Relaxed surfaces of Ag2ZrBr6 (R-3)

Miller indices refer to the conventional cell with roughly a = 6.9 Å, c = 18.6 Å. A slab's termination, or an adsorbate's site, needn't be the most stable one. Unless it was free, the lattice is the bulk crystal's, which may come from another functional.

A (01-12) slab (6 Ag, 18 Br and 3 Zr atoms), relaxed in r2SCAN+rVV10:
27
Lattice="6.9011 0 0 0 7.3516 0 0 0 29.9344" pbc="T T F"
Br 1.366 0.848 7.495
Br 5.124 6.572 8.86
Br 5.608 3.05 8.972
Ag 3.505 1.307 9.136
Zr 0.005 0.94 9.703
Br 1.33 6.064 10.556
Br 1.856 2.449 10.91
Ag 3.333 0.076 11.82
Br 5.78 1.039 12.164
Br 4.39 4.694 12.506
Ag 0.021 5.794 13.025
Br 1.283 3.627 14.293
Br 2.25 7.271 14.367
Zr 3.451 4.986 14.967
Br 4.651 2.7 15.568
Br 5.618 6.344 15.641
Ag 6.88 4.178 16.91
Br 2.511 5.278 17.429
Br 1.121 1.581 17.77
Ag 3.568 2.544 18.114
Br 5.046 0.171 19.024
Br 5.571 3.907 19.378
Zr 6.896 1.68 20.231
Ag 3.396 1.313 20.799
Br 1.293 6.922 20.962
Br 1.777 3.399 21.075
Br 5.535 1.772 22.44

A (10-17) slab (10 Ag, 30 Br and 5 Zr atoms), relaxed in r2SCAN+rVV10:
45
Lattice="6.9011 0 0 -3.4506 15.2526 0 0 0 28.999" pbc="T T F"
Br 2.012 13.941 7.609
Br 1.733 0.787 7.83
Br 5.633 2.208 8.997
Ag -0.122 14.429 9.276
Zr 3.375 15.061 9.498
Br 2.233 4.512 9.836
Br -2.23 12.877 10.022
Ag 3.341 1.946 10.319
Br 5.535 6.022 10.59
Ag -0.062 3.492 11.326
Br 1.559 14.605 11.346
Br 2.403 7.844 11.418
Br 1.209 0.991 11.614
Zr 3.383 5.463 12.013
Br -1.131 9.876 12.354
Br 4.417 3.133 12.732
Ag -0.027 7.296 12.783
Br 2.15 11.42 13.031
Br 1.258 4.839 13.475
Br -0.957 13.291 13.774
Ag 3.435 9.006 13.937
Br 4.496 6.459 14.215
Zr 0 10.929 14.5
Br 5.855 0.145 14.784
Ag 3.466 12.851 15.062
Br 0.957 8.566 15.225
Br 2.193 1.766 15.524
Br -2.15 10.437 15.968
Ag 0.027 14.562 16.217
Br 5.934 3.471 16.267
Br 1.131 11.982 16.645
Zr 0.067 1.141 16.986
Br 2.242 5.614 17.385
Br -2.403 14.013 17.581
Ag 3.512 3.112 17.673
Br -1.559 7.253 17.653
Br 4.817 0.582 18.409
Ag 0.11 4.659 18.68
Br 2.23 8.98 18.977
Br 1.218 2.092 19.163
Zr 3.527 6.796 19.501
Ag 0.122 7.428 19.724
Br 4.719 4.397 20.002
Br 1.717 5.818 21.169
Br 4.889 7.916 21.39

A (0001) slab (6 Ag, 18 Br and 3 Zr atoms), relaxed in r2SCAN+rVV10:
27
Lattice="6.9011 0 0 -3.4506 5.9765 0 0 0 30.49" pbc="T T F"
Br 1.021 1.878 7.474
Br -2.335 4.153 7.474
Br 1.314 5.922 7.474
Zr 0 0 9.03
Ag 3.451 1.992 8.951
Ag 0 3.984 9.203
Br 2.121 0.058 10.621
Br 5.791 1.808 10.621
Br 2.44 4.111 10.621
Br 1.165 2.197 13.679
Br -2.131 3.869 13.679
Br 0.966 5.887 13.679
Ag 0 0 14.971
Zr 0 3.984 15.245
Ag 3.451 1.992 15.519
Br -0.966 2.082 16.811
Br 2.131 4.099 16.811
Br -1.165 5.772 16.811
Br 4.561 0.184 19.869
Br 1.33 1.935 19.869
Br 4.461 3.858 19.869
Ag 0 3.984 21.287
Ag 0 0 21.538
Zr 3.451 1.992 21.459
Br 2.429 0.114 23.016
Br 5.587 2.047 23.016
Br 2.335 3.815 23.016

A (10-11) slab (6 Ag, 18 Br and 3 Zr atoms), relaxed in r2SCAN+rVV10:
27
Lattice="6.9011 0 0 -3.4506 6.4915 0 0 0 30.7464" pbc="T T F"
Br 5.363 0.585 7.377
Br -2.377 4.511 8.225
Br 1.72 1.735 8.802
Ag -0.181 5.979 8.798
Zr 3.294 6.45 9.475
Br 1.5 4.852 10.505
Br 5.728 1.996 10.912
Ag 3.226 1.169 11.266
Br -2.176 5.776 11.704
Br 2.232 2.819 13.243
Ag -0.043 0.935 13.556
Br 0.926 6.294 13.985
Br -1.32 3.295 14.776
Zr 3.451 1.834 15.373
Br 1.32 0.373 15.97
Br 2.524 3.866 16.761
Ag 0.043 2.733 17.19
Br 4.67 0.85 17.504
Br -1.274 4.383 19.042
Ag 3.675 2.5 19.481
Br 1.173 1.672 19.835
Br 1.951 5.308 20.241
Zr 0.157 3.71 21.271
Br 5.181 1.933 21.944
Ag 3.632 4.181 21.949
Br -1.073 5.649 22.521
Br 1.538 3.084 23.37

A (0001) slab (8 Ag, 24 Br and 4 Zr atoms), relaxed in r2SCAN+rVV10 with the first 12 atoms held:
36
Lattice="6.9011 0 0 -3.4506 5.9765 0 0 0 36.6682" pbc="T T F"
Ag 0 0 14.986
Zr 0 3.984 15.245
Ag 3.451 1.992 15.504
Br -0.972 2.086 16.812
Br 2.13 4.092 16.812
Br -1.158 5.775 16.812
Br 4.609 0.202 19.856
Br 1.321 1.884 19.856
Br 4.422 3.891 19.856
Ag 0 3.984 21.164
Zr 3.451 1.992 21.423
Ag 0 0 21.682
Br 1.021 1.878 7.474
Br -2.335 4.153 7.474
Br 1.314 5.922 7.474
Zr 0 0 9.03
Ag 3.451 1.992 8.951
Ag 0 3.984 9.203
Br 2.121 0.058 10.621
Br 5.791 1.808 10.621
Br 2.44 4.111 10.621
Br 1.165 2.197 13.679
Br -2.131 3.869 13.679
Br 0.966 5.887 13.679
Br 2.485 0.09 22.989
Br 5.581 2.107 22.989
Br 2.286 3.78 22.989
Br 1.011 1.866 26.048
Br -2.34 4.169 26.048
Br 1.33 5.919 26.048
Ag 3.451 1.992 27.465
Zr 0 0 27.638
Ag 0 3.984 27.717
Br 2.137 0.055 29.195
Br 5.785 1.823 29.195
Br 2.429 4.099 29.195
